Relaxed point defects in Sr2Zr7O16 (R-3)

Each is one defect in a periodic cell, named by the atoms that it adds and removes. Nearby atoms may have rearranged, and its site needn't be the most stable one. Unless it was free, the lattice is the bulk crystal's, which may come from another functional.

One interstitial Al atom (AlO48Sr6Zr21, charge +1), loosely relaxed in r2SCAN:
76
Lattice="-3.2086 -1.8525 -8.9444 9.6257 -5.5574 0 0 -11.1148 0" pbc="T T T"
Sr 3.21 -16.666 -8.933
Sr 6.409 -14.771 -8.929
Sr 0.02 -11.133 -8.93
Sr 6.445 -11.071 -8.86
Zr 0.019 -7.379 -8.941
O 4.075 -14.516 -7.853
O 1.462 -12.92 -7.825
O 4.149 -11.415 -7.826
O 0.888 -8.987 -7.809
O -1.777 -7.364 -7.812
O 0.952 -5.932 -7.799
O -2.402 -11.641 -7.625
O 4.84 -7.335 -7.63
O -2.519 -3.192 -7.628
O -0.014 -3.73 -6.704
Al 6.386 -7.423 -6.531
O 6.42 -14.812 -6.356
O 3.227 -9.229 -6.375
O 0.009 -11.126 -6.341
O 6.459 -11.073 -6.302
O 3.187 -5.522 -6.335
Zr 4.364 -14.969 -5.904
Zr 0.797 -13.05 -5.872
Zr 7.257 -12.929 -5.865
Zr 4.418 -10.909 -5.897
Zr 1.195 -9.47 -5.866
Zr -1.897 -10.744 -5.768
Zr 1.151 -5.264 -5.817
Zr 3.823 -7.351 -5.738
Zr -1.804 -4.048 -5.716
O 5.552 -8.726 -5.362
O 5.685 -6.008 -5.388
O -1.627 -1.905 -5.403
O 2.275 -14.442 -5.326
O 5.007 -13.003 -5.323
O 2.376 -11.329 -5.298
O -0.924 -8.89 -5.28
O -0.796 -5.904 -5.29
O 1.768 -7.477 -5.232
O 4.271 -4.043 -3.768
O 7.82 -16.541 -3.7
O 7.261 -12.746 -3.696
O 0.805 -12.644 -3.685
O 4.624 -10.987 -3.734
O 4.029 -7.134 -3.653
O 7.324 -9.659 -3.617
O 0.96 -9.569 -3.64
O 1.456 -5.487 -3.622
Zr 2.41 -11.112 -3.171
Zr 8.472 -7.727 -3.195
Zr 8.44 -14.528 -3.093
Zr 5.236 -13.186 -3.129
Zr 5.252 -9.035 -3.079
Zr 5.613 -5.561 -3.077
Zr -0.751 -5.47 -3.076
Zr 1.922 -3.48 -3.134
Zr 1.992 -7.616 -3.014
O 3.209 -12.973 -2.704
O 6.457 -7.407 -2.652
O 3.221 -9.264 -2.556
O -0.008 -7.367 -2.561
O 6.431 -14.812 -2.511
O 0.015 -3.669 -2.29
O 5.499 -12.613 -1.181
O 1.819 -11.16 -1.158
O 8.682 -7.067 -1.174
O 2.409 -4.007 -1.171
O 8.765 -15.055 -1.119
O 8.217 -11.124 -1.115
O 5.548 -9.504 -1.131
O 2.285 -7.125 -1.078
O 5.027 -5.612 -1.147
Zr 0.01 -11.126 -0.291
Sr 3.265 -12.978 -0.126
Zr 6.424 -11.096 -0.038
Sr 6.436 -7.406 -0.008

One interstitial Al atom (AlO48Sr6Zr21, charge +2, atomic moments summing to 0.6 μB), loosely relaxed in r2SCAN:
76
Lattice="-3.2086 -1.8525 -8.9444 9.6257 -5.5574 0 0 -11.1148 0" pbc="T T T"
Sr 3.215 -16.657 -8.942
Sr 6.411 -14.788 -8.913
Sr 0.018 -11.12 -8.942
Zr 0.017 -7.396 -8.939
Sr -3.187 -5.527 -8.903
O 4.07 -14.506 -7.839
O 1.459 -12.911 -7.827
O 4.142 -11.417 -7.834
O 0.891 -8.975 -7.809
O -1.773 -7.369 -7.809
O 0.95 -5.915 -7.806
O -2.397 -11.638 -7.625
O 4.85 -7.346 -7.63
O -2.498 -3.195 -7.628
O 0.002 -3.714 -6.596
Al 6.396 -7.411 -6.54
O 3.225 -9.235 -6.363
O 6.417 -14.812 -6.348
O 0.007 -11.112 -6.35
O 6.449 -11.084 -6.331
O 3.199 -5.529 -6.345
Zr 4.361 -14.967 -5.899
Zr 0.839 -13.001 -5.895
Zr 7.256 -12.933 -5.865
Zr 4.412 -10.921 -5.906
Zr 1.195 -9.463 -5.866
Zr 1.175 -5.307 -5.853
Zr -1.9 -10.743 -5.763
Zr 3.834 -7.359 -5.743
Zr -1.854 -4.059 -5.734
O 5.566 -8.729 -5.371
O 5.688 -6.007 -5.384
O -1.619 -1.905 -5.397
O 2.243 -14.473 -5.304
O 5.01 -13.006 -5.315
O 2.373 -11.351 -5.307
O -0.928 -8.886 -5.275
O -0.799 -5.868 -5.277
O 1.766 -7.468 -5.244
O 7.834 -16.554 -3.692
O 0.81 -12.685 -3.705
O 7.269 -12.728 -3.684
O 4.619 -10.983 -3.739
O 0.966 -9.571 -3.65
O 4.024 -7.135 -3.66
O 4.244 -4.042 -3.749
O 7.345 -9.642 -3.634
O 1.414 -5.469 -3.644
Zr 2.412 -11.11 -3.167
Zr 8.446 -7.685 -3.179
Zr 8.442 -14.539 -3.092
Zr 5.239 -13.175 -3.118
Zr 5.245 -9.037 -3.081
Zr 5.6 -5.559 -3.077
Zr -0.778 -5.516 -3.051
Zr 1.978 -3.485 -3.096
Zr 1.995 -7.614 -3.023
O 3.217 -12.963 -2.677
O 3.217 -9.261 -2.555
O -0.003 -7.383 -2.553
O 6.444 -7.404 -2.644
O 6.43 -14.811 -2.531
O 0.013 -3.678 -2.391
O 5.502 -12.616 -1.171
O 1.818 -11.159 -1.16
O 8.686 -7.078 -1.177
O 2.397 -3.993 -1.152
O 8.76 -15.064 -1.12
O 8.227 -11.13 -1.108
O 5.551 -9.513 -1.141
O 2.286 -7.112 -1.089
O 5.02 -5.602 -1.148
Zr 0.012 -11.121 -0.289
Sr 3.261 -12.965 -0.076
Zr 6.425 -11.096 -0.041
Sr 6.43 -7.409 -0.004

One interstitial S atom (O48SSr6Zr21, charge -2), loosely relaxed in r2SCAN:
76
Lattice="-3.2086 -1.8525 -8.9444 9.6257 -5.5574 0 0 -11.1148 0" pbc="T T T"
Zr 3.199 -12.979 -8.941
Sr 6.407 -11.121 -8.94
Zr -0.002 -7.402 -8.908
Zr 6.437 -7.412 -8.73
O -2.241 -11.168 -7.977
O 4.403 -7.464 -7.974
O -2.156 -3.582 -7.955
O 4.015 -14.549 -7.809
O 1.452 -12.887 -7.784
O 4.166 -11.51 -7.8
O 0.674 -9.007 -7.779
O -1.729 -7.209 -7.777
O 1.044 -5.993 -7.787
O 6.407 -14.577 -6.634
O 3.003 -9.387 -6.623
O 0.191 -3.81 -6.576
O -0.081 -11.187 -6.26
O 6.386 -11.021 -6.255
O 3.308 -5.593 -6.255
Zr -2.106 -10.666 -6.002
Zr 3.892 -7.601 -5.996
S 6.419 -7.392 -5.995
Zr -1.799 -3.945 -5.967
Zr 4.349 -14.921 -5.832
Zr 0.939 -12.974 -5.798
Zr 7.245 -12.868 -5.842
Zr 4.316 -11.013 -5.815
Zr 1.1 -9.531 -5.836
Zr 1.282 -5.393 -5.843
O -1.005 -8.89 -5.271
O 1.777 -7.543 -5.285
O -0.776 -5.814 -5.287
O 2.287 -14.489 -5.222
O 4.99 -13.011 -5.223
O 2.339 -11.391 -5.211
O 4.789 -9.231 -5.057
O 5.678 -16.173 -5.032
O -0.823 -2.364 -4.997
O 7.924 -16.661 -3.7
O 7.233 -12.722 -3.666
O 7.267 -9.67 -3.727
O 0.98 -9.595 -3.657
O 4.065 -7.055 -3.73
O 1.402 -5.466 -3.675
O 0.96 -12.688 -3.467
O 4.561 -11.148 -3.49
O 4.103 -3.945 -3.485
Zr 8.472 -14.68 -3.054
Zr 5.247 -9.083 -3.089
Zr 2.042 -7.573 -3.099
Zr -0.887 -5.56 -3.115
Zr 5.563 -5.572 -3.067
Zr 5.206 -13.195 -3.023
Zr 2.385 -11.125 -2.965
Zr 8.487 -7.555 -3.013
Zr 2.03 -3.47 -2.998
O -0.004 -7.411 -2.648
O 6.435 -7.425 -2.568
O 6.463 -14.853 -2.508
O 3.216 -12.964 -2.456
O 3.211 -9.201 -2.511
O -0.045 -3.737 -2.509
O 8.154 -11.162 -1.161
O 2.265 -7.019 -1.162
O 8.8 -15.155 -1.107
O 5.534 -12.688 -1.086
O 5.535 -9.597 -1.109
O 4.968 -5.604 -1.106
O 2.322 -3.99 -1.079
O 1.795 -11.097 -1.027
O 8.771 -7.063 -1.041
Sr 6.377 -7.456 -0.073
Sr -0.013 -7.347 -0.104
Sr 3.274 -12.99 -0.018
Sr 3.215 -9.252 -0.001
Sr 6.439 -3.722 -0.009

One interstitial S atom (O48SSr6Zr21), loosely relaxed in r2SCAN:
76
Lattice="-3.2086 -1.8525 -8.9444 9.6257 -5.5574 0 0 -11.1148 0" pbc="T T T"
Sr -3.141 -9.279 -8.933
Sr 3.186 -9.323 -8.943
Zr 6.405 -7.402 -8.932
O 4.134 -14.562 -7.909
O 0.646 -12.941 -7.88
O -2.307 -11.431 -7.785
O 4.287 -11.401 -7.838
O 0.807 -8.927 -7.785
O -1.765 -7.364 -7.812
O 4.618 -7.378 -7.827
O 0.913 -5.849 -7.843
O -2.346 -3.401 -7.806
S 2.09 -12.069 -7.612
O 6.417 -14.801 -6.402
O 3.222 -9.255 -6.44
O 3.212 -5.54 -6.391
O 6.451 -11.109 -6.309
O -0.018 -3.738 -6.285
O -0.027 -11.088 -6.175
Zr 4.39 -15.013 -5.909
Zr 7.277 -12.954 -5.86
Zr 4.43 -10.89 -5.861
Zr 4.035 -7.392 -5.879
Zr 1.214 -5.366 -5.891
Zr -2.035 -3.906 -5.857
Zr -2.028 -10.895 -5.829
Zr 1.209 -9.488 -5.844
Zr 0.749 -12.977 -5.729
O 2.242 -14.468 -5.309
O 5.014 -13.034 -5.299
O 5.448 -8.938 -5.303
O 1.842 -7.478 -5.301
O -0.8 -5.876 -5.297
O 5.557 -5.781 -5.289
O -0.986 -8.927 -5.246
O -1.441 -1.919 -5.248
O 2.418 -11.205 -5.093
O 4.671 -11.05 -3.661
O 7.426 -9.59 -3.692
O 4.052 -7.156 -3.698
O 1.419 -5.476 -3.706
O 4.177 -4.005 -3.705
O 7.799 -16.593 -3.648
O 0.832 -12.704 -3.633
O 7.264 -12.699 -3.645
O 0.992 -9.523 -3.632
Zr -0.738 -5.563 -3.182
Zr 8.453 -14.593 -3.082
Zr 5.21 -13.177 -3.144
Zr 5.271 -9.058 -3.142
Zr 2.031 -7.608 -3.116
Zr 8.42 -7.608 -3.058
Zr 5.578 -5.562 -3.103
Zr 2.05 -3.48 -3.106
Zr 2.409 -11.077 -3.042
O 6.408 -14.814 -2.577
O 3.218 -12.952 -2.586
O 0.022 -7.399 -2.621
O 6.41 -7.403 -2.604
O 0.027 -3.695 -2.597
O 3.258 -9.24 -2.519
O 5.764 -9.666 -1.309
O 8.463 -11.141 -1.152
O 2.29 -7.035 -1.173
O 2.348 -4.014 -1.174
O 8.76 -15.096 -1.126
O 5.509 -12.687 -1.144
O 1.72 -11.125 -1.129
O 8.696 -7.096 -1.116
O 4.988 -5.599 -1.148
Zr 6.672 -11.252 -0.331
Sr 3.064 -9.142 -0.044
Zr 3.219 -5.549 -0.005
Sr 6.413 -3.751 -0.032
Sr 0.06 -3.681 -0.007
Sr 3.129 -1.913 -0.04

One interstitial S atom (O48SSr6Zr21, charge +2), loosely relaxed in r2SCAN:
76
Lattice="-3.2086 -1.8525 -8.9444 9.6257 -5.5574 0 0 -11.1148 0" pbc="T T T"
Sr 6.436 -14.681 -8.881
Sr 3.173 -5.535 -8.921
Sr 0.065 -3.757 -8.899
Zr 6.275 -7.679 -8.576
O 4.144 -11.424 -7.865
O 0.862 -8.972 -7.896
O 4.077 -14.498 -7.807
O 1.407 -12.939 -7.848
O -2.218 -11.672 -7.752
O 4.508 -7.457 -7.767
O -1.767 -7.365 -7.832
O 0.928 -5.859 -7.81
O -2.24 -3.547 -7.816
O 6.445 -14.865 -6.409
O 6.44 -11.101 -6.394
O 3.21 -9.271 -6.379
O 3.228 -5.549 -6.357
O 0.015 -3.711 -6.378
O 0.015 -11.104 -6.334
Zr 1.206 -9.443 -5.959
Zr 4.403 -15.023 -5.869
Zr 0.841 -12.975 -5.883
Zr 7.221 -12.938 -5.908
Zr -2.014 -10.998 -5.877
Zr 4.45 -10.907 -5.935
Zr 3.989 -7.393 -5.774
Zr 1.222 -5.353 -5.839
Zr -1.978 -3.972 -5.778
O 2.433 -11.451 -5.371
O 2.25 -14.515 -5.269
O 5.046 -13.04 -5.325
O -0.955 -8.895 -5.347
O 5.473 -8.932 -5.303
O 1.835 -7.438 -5.303
O -0.842 -5.795 -5.266
O 5.566 -5.822 -5.253
O -1.388 -1.952 -5.251
O 1.165 -9.545 -3.883
O 7.852 -16.577 -3.679
O 0.873 -12.707 -3.698
O 7.227 -12.709 -3.728
O 4.612 -11.053 -3.741
O 7.394 -9.595 -3.644
O 4.047 -7.205 -3.63
O 1.391 -5.492 -3.639
O 4.206 -3.965 -3.648
Zr 8.364 -14.549 -3.354
Zr 2.467 -11.165 -3.34
Zr 5.227 -13.16 -3.088
Zr 5.246 -9.065 -3.091
Zr 2.036 -7.615 -3.07
Zr 8.452 -7.59 -3.067
Zr -0.821 -5.559 -3.082
Zr 5.601 -5.55 -3.081
Zr 2.039 -3.475 -3.088
O -0.059 -7.457 -2.627
O 6.435 -7.4 -2.618
O 0.011 -3.68 -2.564
O 6.473 -14.809 -2.547
O 3.188 -12.893 -2.514
O 3.218 -9.347 -2.512
S 0.464 -9.588 -1.652
O 1.245 -10.987 -1.374
O 5.561 -9.563 -1.153
O 2.31 -7.004 -1.172
O 5.006 -5.552 -1.15
O 5.521 -12.649 -1.149
O 8.212 -11.152 -1.144
O 8.679 -7.101 -1.06
O 2.363 -3.969 -1.144
O 8.79 -15.101 -0.681
Zr 6.417 -11.111 -0.013
Sr 3.21 -9.23 -0.004
Sr 6.36 -7.434 -0.033
Zr 3.226 -5.517 -0.034
Sr 0.018 -3.744 -0.048

One interstitial S atom (O48SSr6Zr21, charge +4), loosely relaxed in r2SCAN:
76
Lattice="-3.2086 -1.8525 -8.9444 9.6257 -5.5574 0 0 -11.1148 0" pbc="T T T"
Sr -0.06 -10.995 -8.939
Sr -3.147 -9.271 -8.928
Sr 3.16 -9.126 -8.942
Zr 6.387 -7.407 -8.863
Sr 3.207 -5.598 -8.939
O 4.089 -14.496 -7.882
O -2.266 -11.453 -7.768
O 0.838 -8.862 -7.82
O -1.775 -7.36 -7.799
O 4.621 -7.44 -7.764
O 0.926 -5.847 -7.826
O -2.345 -3.397 -7.791
O 1.737 -12.794 -7.679
O 3.879 -11.58 -7.671
S 2.408 -11.477 -7.208
O -0.012 -3.655 -6.488
O 6.416 -14.818 -6.375
O 6.404 -11.082 -6.437
O 3.243 -5.535 -6.372
O 0.072 -11.144 -6.279
O 3.196 -9.379 -6.157
Zr 4.395 -15.019 -5.903
Zr 7.255 -12.95 -5.872
Zr 1.016 -9.226 -5.883
Zr 1.226 -5.326 -5.896
Zr -2.014 -3.897 -5.859
Zr -2.025 -10.914 -5.833
Zr 4.05 -7.384 -5.809
O 2.553 -11.778 -5.694
Zr 0.648 -13.047 -5.649
Zr 4.629 -10.825 -5.591
O 2.165 -14.525 -5.275
O 5.079 -12.987 -5.278
O -0.977 -8.916 -5.272
O 1.828 -7.409 -5.307
O 5.579 -5.815 -5.285
O -0.846 -5.743 -5.307
O 5.504 -8.925 -5.202
O -1.417 -1.951 -5.204
O 7.807 -16.601 -3.657
O 7.265 -12.696 -3.653
O 0.858 -12.625 -3.666
O 1.049 -9.607 -3.726
O 1.411 -5.494 -3.672
O 4.2 -3.998 -3.726
O 4.588 -11.014 -3.602
O 7.371 -9.599 -3.603
O 4.076 -7.165 -3.649
Zr 5.214 -13.232 -3.156
Zr -0.762 -5.571 -3.171
Zr 2.039 -7.584 -3.061
Zr 5.584 -5.553 -3.093
Zr 2.061 -3.506 -3.095
Zr 8.44 -14.621 -3.04
Zr 5.271 -9.004 -2.988
Zr 8.396 -7.595 -3
Zr 2.336 -11.067 -2.915
O 3.212 -12.948 -2.636
O 0.017 -7.433 -2.621
O 0.029 -3.668 -2.64
O 6.421 -14.813 -2.548
O 3.24 -9.234 -2.46
O 6.413 -7.383 -2.503
O 4.962 -5.545 -1.155
O 8.777 -15.131 -1.11
O 5.445 -12.718 -1.144
O 1.824 -11.117 -1.052
O 8.348 -11.118 -1.139
O 8.717 -7.097 -1.074
O 2.289 -7.047 -1.134
O 2.321 -3.949 -1.135
O 5.615 -9.599 -1.042
Zr 6.575 -11.337 -0.354
Sr 0.083 -3.679 -0.054
Zr 3.189 -5.488 -0.031
Sr 3.169 -1.905 -0.029

One interstitial S atom (O48SSr6Zr21, charge -1, atomic moments summing to 0.7 μB), loosely relaxed in r2SCAN:
76
Lattice="-3.2086 -1.8525 -8.9444 9.6257 -5.5574 0 0 -11.1148 0" pbc="T T T"
Zr 3.204 -12.98 -8.933
Zr -3.195 -12.942 -8.932
Sr 0.002 -11.109 -8.935
Sr 6.405 -11.095 -8.925
Zr -0.007 -7.399 -8.905
Sr 3.23 -5.572 -8.932
O -2.281 -11.24 -7.939
O 4.507 -7.461 -7.919
O -2.222 -3.451 -7.87
O 4.026 -14.544 -7.795
O 1.45 -12.895 -7.786
O 4.166 -11.498 -7.802
O 0.686 -9.002 -7.785
O -1.754 -7.23 -7.788
O 1.027 -5.983 -7.786
O 6.41 -14.609 -6.592
O 3.014 -9.374 -6.608
O 0.176 -3.812 -6.55
O -0.069 -11.177 -6.278
O 6.398 -11.025 -6.27
O 3.296 -5.596 -6.272
Zr -2.084 -10.669 -5.979
Zr 3.866 -7.596 -5.961
S 6.409 -7.409 -5.952
Zr -1.786 -3.973 -5.915
Zr 4.354 -14.941 -5.823
Zr 0.946 -12.973 -5.806
Zr 7.239 -12.871 -5.847
Zr 4.33 -11.012 -5.825
Zr 1.103 -9.525 -5.846
Zr 1.281 -5.397 -5.84
O -0.996 -8.884 -5.279
O 1.768 -7.537 -5.279
O -0.777 -5.828 -5.275
O 2.288 -14.497 -5.223
O 4.997 -13.015 -5.225
O 2.349 -11.389 -5.218
O 5.658 -16.282 -5.052
O 4.824 -9.227 -5.056
O -0.861 -2.298 -5.037
O 7.908 -16.653 -3.725
O 7.244 -12.734 -3.664
O 0.978 -9.592 -3.663
O 7.297 -9.642 -3.735
O 4.059 -7.077 -3.735
O 1.4 -5.473 -3.663
O 0.959 -12.703 -3.491
O 4.566 -11.148 -3.498
O 4.117 -3.949 -3.498
Zr 8.459 -14.649 -3.098
Zr 5.224 -9.089 -3.066
Zr 2.034 -7.581 -3.085
Zr -0.869 -5.566 -3.097
Zr 5.208 -13.19 -3.015
Zr 2.399 -11.134 -3.01
Zr 8.48 -7.586 -3.047
Zr 5.559 -5.553 -3.047
Zr 2.033 -3.475 -2.999
O -0.004 -7.413 -2.633
O 6.43 -7.423 -2.604
O 6.464 -14.851 -2.509
O 3.218 -12.965 -2.458
O 3.205 -9.216 -2.508
O -0.039 -3.734 -2.511
O 8.164 -11.157 -1.151
O 2.266 -7.03 -1.153
O 8.788 -15.134 -1.135
O 5.532 -12.69 -1.077
O 1.795 -11.104 -1.065
O 5.539 -9.587 -1.098
O 8.758 -7.064 -1.081
O 4.978 -5.608 -1.092
O 2.315 -3.974 -1.067
Sr 6.39 -7.452 -0.063
Sr -0.012 -7.343 -0.078
Sr 3.265 -12.972 -0.001

One interstitial S atom (O48SSr6Zr21, charge +1, atomic moments summing to 0.8 μB), loosely relaxed in r2SCAN:
76
Lattice="-3.2086 -1.8525 -8.9444 9.6257 -5.5574 0 0 -11.1148 0" pbc="T T T"
Sr -3.137 -9.285 -8.94
Sr 3.2 -9.265 -8.931
Zr 6.405 -7.404 -8.925
O 4.117 -14.54 -7.898
O 0.864 -12.899 -7.886
O -2.3 -11.439 -7.784
O 4.269 -11.327 -7.849
O 0.81 -8.92 -7.791
O -1.768 -7.37 -7.814
O 4.621 -7.383 -7.816
O 0.915 -5.845 -7.846
O -2.344 -3.392 -7.794
S 2.209 -11.947 -7.641
O 6.409 -14.807 -6.409
O 3.218 -9.26 -6.379
O 3.215 -5.533 -6.389
O -0.021 -3.702 -6.35
O 6.446 -11.112 -6.329
O -0.025 -11.113 -6.223
Zr 4.389 -15.018 -5.894
Zr 7.273 -12.962 -5.867
Zr 1.192 -9.478 -5.864
Zr 4.034 -7.384 -5.865
Zr 1.213 -5.347 -5.903
Zr -2.037 -3.915 -5.851
Zr -2.038 -10.891 -5.83
Zr 4.459 -10.874 -5.834
Zr 0.688 -12.982 -5.667
O 2.219 -14.459 -5.314
O 5.023 -13.03 -5.304
O -0.99 -8.946 -5.259
O 5.456 -8.939 -5.273
O 1.829 -7.466 -5.31
O -0.813 -5.828 -5.308
O 5.559 -5.785 -5.286
O 2.401 -11.333 -5.18
O -1.425 -1.937 -5.218
O 7.267 -12.703 -3.658
O 4.64 -11.041 -3.663
O 1.004 -9.554 -3.674
O 7.398 -9.607 -3.653
O 4.059 -7.165 -3.691
O 1.419 -5.478 -3.71
O 4.173 -4.014 -3.713
O 7.795 -16.613 -3.646
O 0.819 -12.7 -3.62
Zr 5.209 -13.192 -3.157
Zr -0.739 -5.573 -3.191
Zr 8.446 -14.607 -3.085
Zr 2.393 -11.091 -3.057
Zr 5.255 -9.058 -3.108
Zr 2.027 -7.608 -3.128
Zr 5.577 -5.574 -3.098
Zr 2.052 -3.493 -3.096
Zr 8.399 -7.623 -3.025
O 6.408 -14.822 -2.592
O 3.219 -12.958 -2.602
O 0.022 -7.417 -2.637
O 6.398 -7.419 -2.562
O 0.024 -3.702 -2.603
O 3.24 -9.247 -2.526
O 5.517 -12.707 -1.164
O 8.453 -11.151 -1.159
O 5.664 -9.674 -1.196
O 2.288 -7.031 -1.182
O 2.345 -3.993 -1.161
O 8.764 -15.107 -1.132
O 1.743 -11.13 -1.137
O 8.705 -7.095 -1.104
O 4.984 -5.58 -1.147
Zr 6.688 -11.311 -0.341
Sr 3.054 -9.138 -0.057
Zr 3.212 -5.54 -0.014
Sr 0.06 -3.674 -0.006
Sr 6.415 -3.75 -0.032
Sr 3.149 -1.886 -0.032

One interstitial S atom (O48SSr6Zr21, charge +3, atomic moments summing to 0.8 μB), loosely relaxed in r2SCAN:
76
Lattice="-3.2086 -1.8525 -8.9444 9.6257 -5.5574 0 0 -11.1148 0" pbc="T T T"
Sr -3.153 -9.279 -8.929
Zr -0.006 -7.374 -8.936
Zr 6.412 -7.398 -8.904
O 4.093 -14.521 -7.878
O -2.287 -11.435 -7.784
O 0.823 -8.877 -7.765
O -1.791 -7.355 -7.808
O 4.646 -7.376 -7.781
O 0.918 -5.839 -7.823
O -2.34 -3.404 -7.786
O 1.707 -12.789 -7.699
O 3.877 -11.591 -7.678
S 2.332 -11.357 -7.526
O 6.413 -14.803 -6.376
O 6.367 -11.098 -6.392
O 3.261 -9.324 -6.363
O 3.222 -5.537 -6.364
O 0.031 -3.616 -6.445
O 0.039 -11.163 -6.348
Zr 4.391 -15.029 -5.881
Zr 7.264 -12.953 -5.868
Zr 1.217 -5.308 -5.897
Zr -2.013 -3.894 -5.862
Zr -2.015 -10.9 -5.839
Zr 1.154 -9.407 -5.833
Zr 4.053 -7.386 -5.83
Zr 0.751 -12.969 -5.606
Zr 4.519 -10.862 -5.587
O 2.224 -14.481 -5.266
O 5.027 -13.011 -5.274
O -0.956 -8.952 -5.285
O 1.859 -7.475 -5.294
O 5.58 -5.801 -5.288
O -0.845 -5.735 -5.32
O 2.433 -11.436 -5.16
O 5.463 -8.942 -5.19
O -1.384 -1.942 -5.201
O 7.806 -16.607 -3.661
O 7.27 -12.71 -3.668
O 0.998 -9.571 -3.663
O 4.073 -7.149 -3.654
O 1.405 -5.488 -3.701
O 4.191 -4.017 -3.705
O 0.82 -12.705 -3.582
O 4.673 -11.041 -3.568
O 7.391 -9.583 -3.619
Zr 5.212 -13.242 -3.151
Zr -0.764 -5.574 -3.174
Zr 8.458 -14.614 -3.07
Zr 2.031 -7.592 -3.093
Zr 5.586 -5.556 -3.104
Zr 2.052 -3.514 -3.065
Zr 2.372 -11.099 -3.006
Zr 5.274 -9.01 -3.029
Zr 8.402 -7.633 -3.01
O 6.426 -14.821 -2.559
O 3.221 -12.969 -2.603
O 0.018 -7.407 -2.613
O 0.022 -3.717 -2.571
O 3.242 -9.25 -2.524
O 6.411 -7.388 -2.514
O 8.78 -15.125 -1.126
O 5.453 -12.757 -1.129
O 8.341 -11.151 -1.139
O 1.804 -11.131 -1.079
O 5.644 -9.65 -1.094
O 2.3 -7.055 -1.14
O 8.712 -7.102 -1.078
O 4.961 -5.545 -1.149
O 2.319 -3.957 -1.108
Zr 6.58 -11.376 -0.344
Sr 3.067 -9.159 -0.059
Sr 6.417 -7.195 -0.039
Sr 0.055 -3.676 -0.023
Sr 6.423 -3.75 -0.002
Sr 3.161 -1.882 -0.012

One interstitial Fe atom (FeO48Sr6Zr21, charge +2), loosely relaxed in r2SCAN:
76
Lattice="-3.2086 -1.8525 -8.9444 9.6257 -5.5574 0 0 -11.1148 0" pbc="T T T"
Sr 6.394 -14.814 -8.919
Sr 3.19 -9.269 -8.94
Zr -0.017 -7.408 -8.943
O 4.055 -14.518 -7.83
O 1.423 -12.943 -7.837
O 4.104 -11.435 -7.838
O 0.862 -8.963 -7.811
O -1.794 -7.388 -7.813
O 0.897 -5.877 -7.813
O -2.369 -11.597 -7.7
O 4.786 -7.373 -7.699
O -2.453 -3.278 -7.703
Fe 6.4 -7.415 -6.533
O 6.406 -14.836 -6.362
O -0.008 -11.111 -6.36
O 6.409 -11.124 -6.375
O 3.202 -9.255 -6.365
O 3.188 -5.556 -6.366
O -0.026 -3.7 -6.372
Zr 4.353 -15.004 -5.892
Zr 0.863 -12.957 -5.899
Zr 7.238 -12.962 -5.866
Zr 4.386 -10.941 -5.907
Zr 1.166 -9.459 -5.865
Zr 1.178 -5.359 -5.863
Zr -1.948 -10.817 -5.781
Zr 3.898 -7.383 -5.784
Zr -1.992 -4.04 -5.795
O 2.235 -14.499 -5.298
O 5.003 -13.036 -5.299
O 2.358 -11.373 -5.305
O -0.958 -8.904 -5.264
O 5.516 -8.829 -5.339
O 1.757 -7.477 -5.258
O 5.622 -5.941 -5.336
O -0.839 -5.844 -5.265
O -1.563 -1.917 -5.336
O 7.821 -16.578 -3.666
O 0.793 -12.729 -3.723
O 7.249 -12.725 -3.669
O 4.599 -11.006 -3.73
O 0.959 -9.586 -3.663
O 7.384 -9.606 -3.672
O 4.015 -7.161 -3.662
O 1.379 -5.484 -3.662
O 4.192 -4.052 -3.717
Zr 8.424 -14.571 -3.088
Zr 5.213 -13.178 -3.109
Zr 2.386 -11.12 -3.136
Zr 5.22 -9.055 -3.079
Zr 8.409 -7.623 -3.114
Zr -0.823 -5.577 -3.062
Zr 5.563 -5.568 -3.068
Zr 2.01 -3.501 -3.095
Zr 1.986 -7.625 -3.049
O 6.402 -14.82 -2.553
O 3.199 -12.968 -2.643
O 3.2 -9.273 -2.552
O -0.013 -7.411 -2.557
O 6.406 -7.413 -2.621
O -0.014 -3.698 -2.555
O 5.479 -12.64 -1.152
O 1.789 -11.163 -1.161
O 8.667 -7.106 -1.159
O 8.729 -15.087 -1.126
O 8.208 -11.137 -1.118
O 5.54 -9.539 -1.144
O 2.274 -7.103 -1.107
O 4.99 -5.595 -1.136
O 2.339 -3.995 -1.143
Zr -0.011 -11.118 -0.203
Sr 3.207 -12.967 -0.014
Zr 6.409 -11.118 -0.038
Sr 3.204 -9.269 -0.01
Sr 9.614 -9.258 -0.014
Sr 6.401 -3.701 -0.008
